Relaxed structures from a DFT study of one He atom in hydrogenated amorphous silicon nitride (SiN:H) with 20% H (modelled as Si44N62H26)

They can include metastable forms, forms that only their symmetry keeps from distorting, and reference structures, such as a clean host or a free molecule. Many lattices were held, and may come from another functional. Learned potentials proposed many of the starting structures, and made any amorphous part.

A cell of the film with one added He (26 H, 1 He, 62 N and 44 Si atoms), relaxed in r2SCAN+rVV10:
133
Lattice="11.0568 -0.1076 -0.2274 -0.1073 10.9765 0.3192 -0.229 0.3193 11.3428" pbc="T T T"
Si 3.021 9.103 0.359
H 2.93 6.754 0.493
N 1.802 1.236 0.561
N 5.538 1.524 0.771
N 3.562 7.497 0.807
N 4.346 10.07 0.801
N 8.612 0.908 1.04
Si 4.713 3.007 0.984
N 6.07 4.117 1.024
N 8.858 4.019 1.066
H 1.267 4.482 1.246
Si 0.709 10.866 1.219
N 0.751 3.622 1.441
N 1.78 9.532 1.488
Si 6.956 0.974 1.592
Si 1.903 2.381 1.814
Si 10.326 3.94 1.948
H 10.111 8.833 1.856
N 3.394 3.214 2.048
N 10.962 0.167 2.149
Si 7.436 3.733 2.08
N 10.724 8.064 2.109
H 6.58 6.457 2.307
N 6.56 10.353 2.346
H 5.07 5.252 2.379
Si 9.536 1.066 2.524
Si 3.844 7.183 2.53
H 7.308 9.7 2.544
Si 4.905 10.004 2.47
N 7.051 2.151 2.848
N 10.641 5.384 2.785
Si 1.268 8.608 2.818
N 4.272 5.578 2.934
N 9.915 2.699 3.092
N 2.267 7.269 3.13
N 4.456 0.24 3.237
Si 10.131 6.956 3.208
N 4.875 8.421 3.225
N 1.952 1.517 3.322
Si 3.439 4.192 3.5
N 7.838 4.603 3.518
Si 7.229 6.19 3.604
N 8.542 7.316 3.679
Si 0.929 0.22 3.78
N 8.762 0.383 3.944
Si 3.486 1.399 4.053
H 2.244 7.048 4.121
Si 9.11 3.616 4.342
N 1.261 9.529 4.293
H 5.022 11.026 4.323
Si 7.383 1.434 4.432
N 1.943 4.521 4.38
N 4.234 2.996 4.522
Si 0.444 5.36 4.508
Si 5.628 8.253 4.839
N 6.125 6.606 4.932
N 0.228 7.044 4.892
H 1.87 3.727 5.026
N 10.293 4.471 5.265
Si 8.531 7.977 5.282
N 0.302 0.474 5.404
N 8.175 2.626 5.364
N 7.13 9.005 5.396
N 6.15 0.623 5.542
N 9.9 8.985 5.506
N 3.132 0.65 5.565
Si 0.505 8.607 5.629
Si 9.633 10.694 5.551
H 3.598 8.958 5.766
N 4.576 8.842 6.044
Si 4.709 3.714 6.061
H 3.799 4.86 6.128
N 8.411 6.517 6.26
Si 4.566 0.892 6.522
N 6.284 4.36 6.453
Si 6.73 6.061 6.499
Si 9.653 5.369 6.6
Si 7.022 10.279 6.557
Si 1.592 11.007 6.716
Si 7.577 3.287 6.822
N 8.62 10.865 6.922
N 1.43 9.191 7.097
N 4.45 2.461 7.246
He 1.263 3.481 7.22
N 8.76 4.272 7.562
H 0.809 5.689 7.596
N -0.108 6.107 7.724
Si 4.734 9.194 7.747
N 7.357 1.94 7.835
N 1.654 0.808 7.922
Si 8.799 0.948 7.925
H 10.056 1.735 7.89
H 3.915 5.521 7.852
N 6.216 6.791 8.028
N 6.412 9.715 8.053
N 4.024 10.718 8.062
H 9.343 3.749 8.21
H 0.755 1.068 8.319
N 3.7 8.029 8.527
H 9.219 8.327 8.607
Si 4.571 6.553 8.652
Si 2.008 8.56 8.741
Si 4.102 2.866 8.91
H 2.997 3.833 8.971
N 9.061 7.402 9.014
Si 10.524 6.495 9.084
Si 2.821 11.194 9.203
Si 6.797 2.25 9.421
Si 7.397 7.112 9.381
N 5.592 3.473 9.58
N 0.899 7.539 9.654
Si 6.978 10.198 9.665
N 3.619 1.442 9.845
N 8.543 11.116 9.778
N 6.228 0.609 9.992
N 2.332 9.773 10.041
N 8.192 2.869 10.21
N 10.161 5.172 10.167
N 7.389 5.613 10.281
N 4.663 6.019 10.273
N 6.882 8.575 10.302
H -0.098 4.694 10.648
Si 5.87 4.882 10.643
H 0.838 7.955 10.587
H 10.375 1.733 10.749
Si 8.642 4.511 10.701
Si 8.947 1.397 10.759
Si 4.798 0.751 10.927
H 2.034 1.719 11.008
H 4.437 6.735 10.978
H 3.753 3.628 11.092
H 6.991 8.443 11.309
H 10.604 10.613 11.294

A cell of the film with one added He (26 H, 1 He, 62 N and 44 Si atoms), relaxed in r2SCAN+rVV10:
133
Lattice="11.0568 -0.1076 -0.2274 -0.1073 10.9765 0.3192 -0.229 0.3193 11.3428" pbc="T T T"
Si 3.021 9.107 0.354
H 2.928 6.759 0.489
N 1.802 1.237 0.558
N 5.538 1.527 0.769
N 3.562 7.501 0.802
N 4.346 10.074 0.797
N 8.612 0.91 1.039
Si 4.714 3.01 0.981
N 6.071 4.118 1.023
N 8.858 4.02 1.069
Si 0.708 10.867 1.215
H 1.271 4.489 1.266
N 0.753 3.626 1.439
N 1.779 9.532 1.484
Si 6.956 0.976 1.589
Si 1.904 2.382 1.811
Si 10.327 3.939 1.95
H 10.111 8.826 1.852
N 3.393 3.216 2.046
N 10.962 0.166 2.145
Si 7.437 3.733 2.082
N 10.726 8.059 2.106
H 6.584 6.454 2.307
N 6.561 10.353 2.341
H 5.072 5.253 2.377
Si 9.536 1.065 2.522
Si 3.845 7.184 2.526
H 7.309 9.701 2.538
Si 4.906 10.004 2.466
N 7.052 2.151 2.848
N 10.644 5.38 2.791
Si 1.27 8.607 2.813
N 4.273 5.579 2.931
N 9.918 2.697 3.092
N 2.268 7.268 3.125
N 4.458 0.241 3.233
Si 10.136 6.954 3.21
N 4.877 8.421 3.221
N 1.953 1.516 3.317
Si 3.441 4.193 3.499
N 7.842 4.601 3.521
Si 7.233 6.188 3.604
N 8.546 7.314 3.679
Si 0.93 0.219 3.775
N 8.763 0.382 3.942
Si 3.488 1.4 4.048
H 2.244 7.047 4.116
Si 9.115 3.613 4.345
N 1.263 9.528 4.288
H 5.024 11.026 4.319
Si 7.386 1.433 4.43
N 1.948 4.52 4.385
N 4.239 2.996 4.516
Si 0.448 5.357 4.514
Si 5.63 8.252 4.837
N 6.128 6.605 4.931
N 0.232 7.043 4.894
H 1.881 3.735 5.042
N 10.301 4.464 5.273
Si 8.535 7.975 5.281
N 0.303 0.473 5.399
N 8.178 2.623 5.364
N 7.132 9.002 5.395
N 6.153 0.621 5.538
N 9.902 8.984 5.504
Si 9.634 10.692 5.549
N 3.136 0.65 5.56
Si 0.508 8.608 5.627
H 3.601 8.96 5.763
N 4.578 8.842 6.042
Si 4.714 3.713 6.056
H 3.803 4.859 6.127
N 8.415 6.514 6.26
Si 4.57 0.891 6.516
N 6.288 4.36 6.45
Si 6.733 6.06 6.497
Si 9.656 5.365 6.606
Si 7.024 10.277 6.555
Si 1.594 11.011 6.71
Si 7.578 3.286 6.821
N 8.621 10.862 6.919
N 1.431 9.196 7.094
N 4.46 2.459 7.239
N 8.76 4.27 7.566
H 0.804 5.654 7.619
N -0.104 6.098 7.732
Si 4.734 9.196 7.745
N 7.358 1.938 7.833
H 3.913 5.529 7.844
N 1.657 0.82 7.912
Si 8.799 0.946 7.922
H 10.055 1.728 7.876
N 6.216 6.792 8.026
N 6.412 9.715 8.051
N 4.026 10.721 8.059
H 9.341 3.744 8.213
H 0.751 1.053 8.312
N 3.699 8.032 8.527
Si 4.571 6.556 8.648
H 9.211 8.325 8.58
Si 2.008 8.566 8.738
Si 2.929 0.225 8.878
Si 4.109 2.869 8.901
H 3.013 3.845 8.948
N 9.058 7.407 9.002
He 0.689 3.273 9.085
Si 10.522 6.503 9.087
Si 6.801 2.252 9.42
Si 7.396 7.116 9.378
N 5.596 3.476 9.577
N 0.894 7.552 9.655
Si 6.978 10.201 9.665
N 3.619 1.449 9.839
N 8.543 11.118 9.777
N 6.228 0.612 9.99
N 2.331 9.781 10.036
N 8.196 2.873 10.209
N 10.157 5.194 10.183
N 7.388 5.618 10.282
N 4.661 6.02 10.269
N 6.88 8.578 10.3
Si 5.87 4.885 10.641
H 0.827 7.978 10.583
Si 8.642 4.518 10.704
H -0.1 4.734 10.69
Si 8.947 1.399 10.758
H 10.376 1.732 10.752
Si 4.797 0.756 10.923
H 2.027 1.725 11.002
H 4.434 6.735 10.973
H 3.754 3.633 11.089
H 6.987 8.444 11.308
H 10.604 10.612 11.289

A cell of the film with one added He (26 H, 1 He, 62 N and 44 Si atoms), relaxed in r2SCAN+rVV10:
133
Lattice="11.0568 -0.1076 -0.2274 -0.1073 10.9765 0.3192 -0.229 0.3193 11.3428" pbc="T T T"
Si 3.024 9.105 0.357
H 2.927 6.756 0.495
N 1.801 1.24 0.559
N 5.542 1.524 0.767
He 8.751 6.921 0.826
N 3.562 7.498 0.806
N 4.352 10.069 0.795
N 8.617 0.908 1.037
Si 4.717 3.008 0.98
N 6.074 4.117 1.018
N 8.861 4.017 1.062
Si 0.714 10.867 1.221
H 1.273 4.489 1.251
N 0.756 3.628 1.44
N 1.789 9.536 1.492
Si 6.96 0.975 1.588
Si 1.906 2.384 1.812
Si 10.329 3.943 1.947
H 10.13 8.831 1.853
N 3.398 3.215 2.045
Si 7.441 3.733 2.077
N 10.745 8.072 2.129
N 10.967 0.167 2.15
H 6.585 6.458 2.308
N 6.565 10.354 2.341
H 5.074 5.251 2.373
Si 9.54 1.066 2.521
Si 3.851 7.183 2.529
H 7.313 9.704 2.543
Si 4.91 10.004 2.466
N 7.055 2.152 2.844
N 10.647 5.387 2.788
Si 1.285 8.616 2.828
N 4.277 5.578 2.93
N 9.92 2.7 3.089
N 2.279 7.274 3.139
N 4.459 0.239 3.232
Si 10.146 6.961 3.219
N 4.885 8.421 3.22
N 1.956 1.521 3.319
Si 3.445 4.192 3.498
N 7.845 4.603 3.516
Si 7.238 6.19 3.602
N 8.552 7.314 3.681
Si 0.934 0.224 3.781
N 8.765 0.384 3.94
Si 3.49 1.4 4.049
H 2.261 7.053 4.13
Si 9.117 3.614 4.341
N 1.276 9.536 4.301
H 5.024 11.025 4.319
Si 7.387 1.434 4.427
N 1.952 4.52 4.383
N 4.242 2.995 4.517
Si 0.453 5.359 4.512
Si 5.634 8.252 4.835
N 6.132 6.606 4.929
N 0.239 7.044 4.9
H 1.883 3.734 5.038
N 10.303 4.466 5.268
Si 8.537 7.977 5.282
N 0.303 0.479 5.403
N 8.18 2.625 5.36
N 7.135 9.004 5.393
N 6.153 0.623 5.535
N 9.905 8.987 5.503
Si 9.636 10.695 5.548
N 3.136 0.651 5.56
Si 0.512 8.611 5.633
H 3.603 8.966 5.753
N 4.578 8.842 6.038
Si 4.715 3.712 6.056
H 3.805 4.859 6.126
N 8.417 6.516 6.262
N 6.289 4.358 6.448
Si 4.569 0.891 6.517
Si 6.733 6.059 6.495
Si 9.658 5.365 6.602
Si 7.025 10.28 6.55
Si 1.594 11.014 6.714
Si 7.58 3.285 6.818
N 8.623 10.865 6.917
N 1.43 9.199 7.101
N 4.457 2.459 7.24
N 8.762 4.268 7.561
H 0.806 5.656 7.616
N -0.103 6.098 7.73
Si 4.733 9.194 7.741
N 7.358 1.937 7.83
H 3.91 5.523 7.846
N 1.66 0.826 7.916
Si 8.8 0.945 7.922
H 10.057 1.732 7.889
N 6.213 6.791 8.02
N 6.411 9.717 8.044
N 4.023 10.719 8.059
H 9.345 3.743 8.209
H 0.761 1.087 8.312
N 3.698 8.03 8.523
Si 4.569 6.554 8.646
H 9.215 8.329 8.607
Si 2.007 8.564 8.74
Si 2.928 0.221 8.881
Si 4.098 2.864 8.902
H 2.984 3.825 8.949
N 9.057 7.403 9.012
Si 10.522 6.497 9.085
Si 6.795 2.249 9.414
Si 7.39 7.11 9.373
N 5.588 3.472 9.573
N 0.893 7.546 9.655
Si 6.973 10.198 9.658
N 3.618 1.444 9.843
N 8.541 11.111 9.774
N 6.226 0.609 9.985
N 2.331 9.777 10.039
N 8.189 2.866 10.207
N 10.158 5.176 10.17
N 7.386 5.606 10.267
N 4.662 6.018 10.267
N 6.863 8.574 10.289
Si 5.868 4.879 10.635
H 0.828 7.969 10.584
H 10.375 1.728 10.739
Si 8.64 4.507 10.696
H -0.099 4.703 10.657
Si 8.946 1.393 10.754
Si 4.799 0.753 10.922
H 2.032 1.722 11.005
H 4.433 6.731 10.973
H 3.755 3.63 11.089
H 6.923 8.444 11.299
H 10.608 10.608 11.297

A cell of the film with one added He (26 H, 1 He, 62 N and 44 Si atoms), relaxed in r2SCAN+rVV10:
133
Lattice="11.0568 -0.1076 -0.2274 -0.1073 10.9765 0.3192 -0.229 0.3193 11.3428" pbc="T T T"
Si 3.025 9.122 0.362
H 2.94 6.771 0.496
N 1.802 1.256 0.568
N 5.541 1.543 0.778
N 3.567 7.517 0.812
N 4.347 10.09 0.808
N 8.616 0.928 1.05
Si 4.718 3.027 0.991
N 6.076 4.135 1.032
N 8.865 4.037 1.077
Si 0.71 10.885 1.227
H 1.276 4.506 1.268
N 0.759 3.643 1.45
N 1.78 9.549 1.489
Si 6.96 0.993 1.599
Si 1.908 2.399 1.821
H 10.116 8.841 1.853
Si 10.332 3.956 1.958
N 3.399 3.231 2.056
Si 7.443 3.751 2.09
N 10.731 8.076 2.114
N 10.966 0.185 2.158
H 6.589 6.473 2.314
H 5.077 5.27 2.386
N 6.565 10.371 2.35
Si 9.54 1.083 2.532
Si 3.85 7.202 2.535
H 7.314 9.717 2.542
Si 4.91 10.021 2.476
N 10.649 5.399 2.798
Si 1.274 8.625 2.821
N 7.057 2.168 2.857
N 4.278 5.597 2.94
N 9.922 2.715 3.101
N 2.273 7.287 3.134
N 4.464 0.259 3.241
Si 10.14 6.972 3.217
N 4.882 8.439 3.231
N 1.958 1.534 3.327
Si 3.446 4.211 3.508
N 7.847 4.621 3.528
Si 7.239 6.207 3.611
N 8.551 7.334 3.686
Si 0.935 0.237 3.786
H 5.134 0.066 4.01
N 8.769 0.4 3.954
Si 3.494 1.418 4.056
H 2.25 7.068 4.126
N 1.267 9.546 4.296
Si 7.39 1.451 4.44
Si 9.119 3.631 4.352
N 1.952 4.539 4.393
N 4.243 3.014 4.527
Si 0.453 5.376 4.521
Si 5.638 8.271 4.845
N 6.136 6.625 4.939
N 0.236 7.061 4.901
H 1.885 3.754 5.049
N 10.305 4.481 5.278
Si 8.542 7.995 5.289
N 0.311 0.49 5.411
N 8.181 2.643 5.373
N 7.14 9.022 5.405
N 6.158 0.64 5.548
N 9.909 9.003 5.52
N 3.143 0.666 5.566
Si 0.516 8.626 5.636
Si 9.64 10.712 5.562
H 3.608 8.978 5.771
N 4.586 8.862 6.049
Si 4.716 3.731 6.067
H 3.803 4.876 6.137
N 8.423 6.532 6.266
Si 4.573 0.91 6.526
N 6.29 4.38 6.458
Si 6.74 6.079 6.505
Si 9.662 5.381 6.611
Si 7.03 10.298 6.565
Si 1.604 11.027 6.719
Si 7.58 3.307 6.828
N 8.627 10.885 6.933
N 1.447 9.208 7.1
N 4.46 2.478 7.25
N 8.762 4.289 7.571
H 0.815 5.665 7.612
N -0.093 6.107 7.734
N 7.356 1.961 7.842
Si 4.743 9.214 7.752
N 1.669 0.843 7.918
Si 8.797 0.972 7.935
H 10.058 1.754 7.902
H 3.93 5.537 7.858
N 6.229 6.808 8.035
N 6.418 9.734 8.06
N 4.028 10.737 8.067
H 9.341 3.766 8.223
H 0.777 1.137 8.303
N 3.715 8.046 8.532
H 9.216 8.302 8.54
Si 4.585 6.569 8.658
Si 2.026 8.569 8.743
Si 2.933 0.238 8.887
Si 4.101 2.885 8.912
He 10.672 9.858 8.923
H 2.987 3.846 8.958
N 9.074 7.405 9.008
Si 10.541 6.501 9.091
Si 6.795 2.268 9.428
Si 7.409 7.127 9.387
N 5.59 3.494 9.586
N 0.924 7.536 9.658
Si 6.98 10.22 9.675
N 8.532 11.149 9.791
N 3.617 1.464 9.852
N 6.221 0.627 9.996
N 2.339 9.789 10.042
N 8.188 2.891 10.221
N 10.168 5.186 10.18
N 7.395 5.633 10.292
N 4.671 6.039 10.28
N 6.897 8.593 10.307
H 0.866 7.952 10.591
Si 8.647 4.529 10.712
H -0.092 4.714 10.677
Si 5.875 4.9 10.651
Si 8.946 1.421 10.768
H 10.374 1.759 10.755
Si 4.796 0.772 10.934
H 2.03 1.74 11.013
H 4.448 6.758 10.982
H 3.757 3.652 11.1
H 7.01 8.459 11.313
H 10.596 10.638 11.308

A cell of the film with one added He (26 H, 1 He, 62 N and 44 Si atoms), relaxed in r2SCAN+rVV10:
133
Lattice="11.0568 -0.1076 -0.2274 -0.1073 10.9765 0.3192 -0.229 0.3193 11.3428" pbc="T T T"
Si 3.019 9.091 0.359
H 2.924 6.743 0.494
N 1.797 1.221 0.563
N 5.536 1.51 0.774
N 3.559 7.485 0.807
N 4.343 10.058 0.801
N 8.61 0.894 1.044
Si 4.712 2.993 0.986
N 6.069 4.102 1.028
N 8.856 4.003 1.074
Si 0.706 10.849 1.221
H 1.271 4.474 1.275
N 0.752 3.61 1.443
N 1.777 9.516 1.489
Si 6.954 0.959 1.594
Si 1.901 2.365 1.816
H 10.109 8.811 1.86
Si 10.325 3.922 1.955
N 3.392 3.198 2.05
Si 7.436 3.717 2.086
N 10.724 8.043 2.112
N 10.959 0.149 2.152
H 6.582 6.438 2.312
N 6.559 10.337 2.345
H 5.07 5.237 2.38
Si 9.534 1.049 2.527
Si 3.843 7.168 2.53
H 7.307 9.684 2.542
Si 4.904 9.988 2.471
N 10.642 5.364 2.796
Si 1.268 8.591 2.819
N 7.051 2.134 2.852
N 4.271 5.563 2.935
N 9.916 2.681 3.097
N 2.265 7.252 3.13
N 4.456 0.224 3.238
Si 10.133 6.937 3.215
N 4.874 8.405 3.226
N 1.951 1.5 3.322
Si 3.439 4.177 3.503
N 7.84 4.585 3.526
Si 7.231 6.171 3.609
N 8.544 7.297 3.684
Si 0.928 0.203 3.781
N 8.761 0.365 3.947
Si 3.486 1.384 4.053
H 2.243 7.031 4.121
Si 9.114 3.597 4.35
N 1.261 9.511 4.294
H 5.021 11.009 4.325
Si 7.384 1.416 4.435
N 1.946 4.505 4.389
N 4.237 2.98 4.521
Si 0.446 5.341 4.519
Si 5.628 8.235 4.842
N 6.126 6.589 4.936
N 0.23 7.026 4.899
H 1.88 3.72 5.046
N 10.299 4.448 5.278
Si 8.532 7.959 5.286
N 0.301 0.457 5.404
N 8.177 2.607 5.369
N 7.13 8.986 5.4
N 6.151 0.604 5.543
N 9.9 8.968 5.508
N 3.133 0.634 5.565
Si 0.506 8.592 5.633
Si 9.632 10.676 5.554
H 3.598 8.944 5.767
N 4.575 8.826 6.047
Si 4.713 3.696 6.061
H 3.801 4.842 6.133
N 8.413 6.497 6.264
Si 4.568 0.875 6.521
N 6.287 4.343 6.454
Si 6.73 6.044 6.502
Si 9.654 5.349 6.611
Si 7.021 10.261 6.56
Si 1.592 10.995 6.716
Si 7.577 3.27 6.826
N 8.619 10.845 6.925
N 1.429 9.18 7.1
N 4.458 2.443 7.244
N 8.758 4.254 7.57
H 0.803 5.644 7.622
N -0.107 6.084 7.738
N 7.357 1.922 7.839
H 3.909 5.513 7.849
Si 4.731 9.18 7.751
N 1.654 0.806 7.918
Si 8.798 0.93 7.927
H 10.055 1.713 7.883
N 6.213 6.776 8.031
N 6.409 9.7 8.056
N 4.023 10.705 8.064
H 9.337 3.729 8.221
H 0.749 1.041 8.316
N 3.697 8.017 8.533
H 9.207 8.31 8.583
Si 4.568 6.54 8.653
Si 2.005 8.551 8.744
Si 4.108 2.853 8.905
H 3.015 3.831 8.95
N 9.055 7.392 9.006
Si 10.519 6.489 9.092
He 0.736 3.247 9.214
Si 2.819 11.186 9.202
Si 6.8 2.236 9.425
Si 7.393 7.1 9.383
N 5.595 3.46 9.582
N 0.891 7.537 9.66
Si 6.976 10.185 9.67
N 3.617 1.434 9.845
N 8.541 11.102 9.782
N 6.226 0.596 9.995
N 2.327 9.766 10.042
N 8.195 2.858 10.214
N 10.154 5.181 10.19
N 7.385 5.603 10.287
N 4.659 6.003 10.274
N 6.878 8.562 10.305
Si 5.867 4.868 10.646
H 0.823 7.963 10.587
Si 8.639 4.503 10.71
H -0.102 4.725 10.701
Si 8.947 1.383 10.763
H 10.375 1.716 10.757
Si 4.795 0.74 10.928
H 2.025 1.706 11.008
H 4.431 6.719 10.979
H 3.753 3.617 11.093
H 6.986 8.428 11.313
H 10.601 10.595 11.295

A cell of the film with one added He (26 H, 1 He, 62 N and 44 Si atoms), relaxed in r2SCAN+rVV10:
133
Lattice="10.9457 0.0126 0.1342 0.0137 10.8447 -0.291 0.1327 -0.2902 11.6509" pbc="T T T"
N 7.635 4.164 -0.005
Si 2.062 7.415 -0.016
N 9.912 9.204 0.037
Si 4.763 0.761 0.106
N 3.56 6.457 0.214
N 4.481 4.02 0.275
N 9.447 6.444 0.353
N 6.513 6.562 0.413
H 1.947 2.798 0.538
N 0.967 3.123 0.474
Si 6.122 3.347 0.567
Si 7.948 5.659 0.818
H 8.009 0.009 0.995
Si 0.094 1.715 1.04
Si 10.17 7.867 1.124
N 5.047 8.714 1.22
N 1.19 0.357 1.295
N 0.974 7.532 1.314
Si 3.814 5.249 1.421
H 1.745 4.271 1.61
N 4.649 0.593 1.817
Si 5.868 7.334 1.824
H 3.2 2.655 2
N 2.399 4.801 2.22
Si 4.434 9.918 2.317
H 9.101 2.166 2.425
N 5.838 3.215 2.35
H 9.426 7.989 2.372
H 7.495 8.786 2.413
N 7.741 5.295 2.509
N 5.033 5.912 2.525
Si 4.418 2.147 2.602
N 10.099 2.061 2.62
N 2.8 9.484 2.636
Si 1.507 10.627 2.578
Si 1.613 8.157 2.816
N 6.952 8.097 2.944
H 8.579 5.015 3.017
N 0.422 9.375 3.096
Si 6.204 4.753 3.155
H 0.152 5.031 3.501
Si 1.631 5.125 3.693
N 1.27 1.153 3.861
N 5.215 10.114 3.868
N 1.96 6.867 3.951
Si 10.492 1.448 4.197
N 3.983 1.833 4.246
H 9.442 7.468 4.294
Si 6.252 8.825 4.338
N 9.335 0.126 4.474
H 4.712 7.098 4.605
Si 10.384 9.596 4.556
Si 2.347 2.104 4.877
N 2.003 3.854 4.88
N 6.244 4.678 4.909
H 2.042 7.222 4.905
Si 5.168 0.816 4.987
N 6.73 1.546 4.998
N 9.687 8.126 5.031
N 5.522 7.462 5.121
N 7.343 9.529 5.438
Si 7.937 0.325 5.519
H 8.87 4.303 5.495
Si 6.776 3.188 5.706
H 1.42 4.001 5.712
N 10.678 2.007 5.848
N 0.317 10.029 5.827
N 8.434 3.465 5.858
Si 6.335 6.183 5.935
H 3.092 9.638 5.949
Si 8.429 8.336 6.173
N 2.135 1.301 6.486
N 7.9 6.738 6.547
H 0.292 9.313 6.547
N 4.744 0.796 6.624
Si 0.5 0.772 6.714
Si 9.362 2.423 6.822
H 5.355 8.895 6.856
Si 3.249 0.072 6.96
H 9.94 5.242 7.022
N 8.438 0.924 7.068
He 3.367 4.142 7.141
N 6.09 3.186 7.337
H 2.907 6.558 7.282
N 5.588 5.926 7.45
N 8.937 9.061 7.625
Si 8.882 5.908 7.822
Si 5.266 1.812 7.943
N 5.235 8.733 7.851
H 9.877 3.065 8.022
H 1.041 5.332 8.042
Si 6.255 4.634 8.341
N 3.117 6.715 8.271
Si 9.008 -0.139 8.352
N 10.604 0.534 8.406
Si 4.794 7.176 8.389
H 8.575 8.562 8.439
H 7.778 2.404 8.514
N 3.356 -0.14 8.666
N 6.093 0.591 8.82
N 7.923 4.857 8.805
H 10.308 7.54 8.816
Si 5.025 10.13 8.802
N 4.114 2.416 9.131
Si 1.976 5.744 9.113
N 9.715 6.758 9.085
H 1.538 9.576 9.213
N 8.02 2.326 9.496
Si 2.955 1.256 9.606
N 1.371 1.932 9.599
N 8.371 10.56 9.744
Si 0.241 0.685 9.849
N 5.344 4.73 9.771
N 2.409 4.332 10.044
N 1.08 10.083 9.969
Si 7.165 0.981 10.087
Si 8.589 3.782 10.085
N 5.149 7.368 10.054
Si 4.04 3.744 10.211
N 10.357 4.187 10.245
N 1.096 6.579 10.373
Si 0.985 3.377 10.455
Si 10.404 5.951 10.476
N 5.28 9.934 10.513
Si 5.314 5.978 10.968
H 10.851 8.968 11.041
N 3.276 0.753 11.222
Si 4.638 8.533 11.208
N 2.911 8.693 11.309
Si 2.178 10.258 11.293
Si 9.169 10.358 11.296
N 10.231 0.923 11.451
N 6.24 1.515 11.462

A cell of the film with one added He (26 H, 1 He, 62 N and 44 Si atoms), relaxed in r2SCAN+rVV10:
133
Lattice="10.9457 0.0126 0.1342 0.0137 10.8447 -0.291 0.1327 -0.2902 11.6509" pbc="T T T"
N 7.63 4.166 -0.007
Si 2.052 7.414 -0.013
N 9.911 9.219 0.041
Si 4.764 0.758 0.105
N 3.542 6.454 0.23
N 4.477 4.026 0.275
N 9.431 6.46 0.336
N 6.493 6.555 0.413
H 1.948 2.813 0.546
N 0.966 3.133 0.481
Si 6.118 3.35 0.565
Si 7.937 5.665 0.811
H 8.004 0.02 0.994
Si 0.095 1.726 1.047
Si 10.161 7.875 1.119
N 5.037 8.711 1.22
N 1.191 0.369 1.301
N 0.962 7.532 1.316
Si 3.804 5.246 1.433
H 1.736 4.27 1.641
N 4.652 0.591 1.817
Si 5.857 7.331 1.826
H 3.202 2.649 1.995
N 2.399 4.792 2.25
N 5.837 3.216 2.349
Si 4.432 9.918 2.318
H 9.102 2.174 2.433
H 9.418 7.992 2.368
H 7.485 8.787 2.405
N 7.736 5.301 2.503
N 5.026 5.911 2.533
Si 4.42 2.145 2.602
N 10.101 2.071 2.628
N 2.797 9.49 2.638
Si 1.509 10.638 2.585
Si 1.608 8.163 2.817
N 6.946 8.097 2.94
H 8.576 5.032 3.014
N 0.421 9.385 3.097
Si 6.203 4.754 3.154
H 0.168 5.014 3.554
Si 1.647 5.13 3.729
N 1.275 1.169 3.867
N 5.215 10.113 3.867
N 1.962 6.879 3.96
Si 10.495 1.457 4.205
N 3.987 1.833 4.247
H 9.442 7.477 4.291
Si 6.253 8.826 4.337
N 9.338 0.135 4.478
H 4.711 7.103 4.609
Si 10.385 9.603 4.559
Si 2.358 2.112 4.893
N 2.049 3.871 4.93
N 6.248 4.679 4.907
H 2.05 7.245 4.909
Si 5.169 0.814 4.986
N 6.73 1.546 4.998
N 9.688 8.132 5.031
N 5.524 7.464 5.122
N 7.344 9.532 5.437
Si 7.937 0.328 5.52
H 8.872 4.294 5.484
Si 6.774 3.188 5.705
H 1.481 4.019 5.772
N 0.321 10.035 5.829
N 10.682 2.014 5.856
N 8.433 3.463 5.86
Si 6.337 6.183 5.933
H 3.091 9.633 5.949
Si 8.43 8.339 6.174
N 2.138 1.3 6.494
N 7.901 6.74 6.544
H 0.29 9.319 6.55
N 4.744 0.79 6.623
Si 0.502 0.776 6.719
Si 9.361 2.425 6.827
H 5.364 8.888 6.862
Si 3.249 0.066 6.962
H 9.935 5.228 7.002
N 8.437 0.926 7.07
N 6.087 3.187 7.335
H 2.939 6.45 7.254
N 5.587 5.925 7.446
N 8.94 9.067 7.623
Si 8.887 5.9 7.807
Si 5.26 1.813 7.938
N 5.23 8.727 7.857
H 9.872 3.069 8.027
H 1.032 5.305 8.045
N 3.11 6.679 8.236
Si 6.252 4.635 8.341
Si 9.008 -0.134 8.354
N 10.604 0.54 8.409
Si 4.779 7.168 8.384
H 8.626 8.547 8.443
H 7.768 2.415 8.508
N 3.352 -0.143 8.668
N 6.084 0.593 8.823
N 7.921 4.869 8.805
H 10.361 7.506 8.772
Si 5.022 10.127 8.805
N 4.101 2.421 9.118
Si 1.971 5.733 9.105
N 9.743 6.748 9.056
H 1.53 9.581 9.219
N 8.007 2.338 9.49
Si 2.951 1.256 9.604
N 1.368 1.936 9.604
N 8.377 10.58 9.745
N 5.341 4.726 9.77
Si 0.237 0.693 9.853
N 2.405 4.332 10.049
N 1.074 10.091 9.975
Si 7.162 0.99 10.083
Si 8.586 3.788 10.084
N 5.099 7.355 10.055
Si 4.035 3.742 10.207
N 10.353 4.188 10.249
He 7.654 8 10.275
N 1.097 6.58 10.366
Si 0.982 3.38 10.461
Si 10.404 5.954 10.466
N 5.277 9.926 10.515
Si 5.29 5.969 10.974
H 10.853 8.987 11.048
N 3.278 0.754 11.22
Si 4.62 8.531 11.21
N 2.897 8.697 11.316
Si 2.174 10.265 11.298
Si 9.17 10.375 11.3
N 10.231 0.937 11.458
N 6.237 1.518 11.46
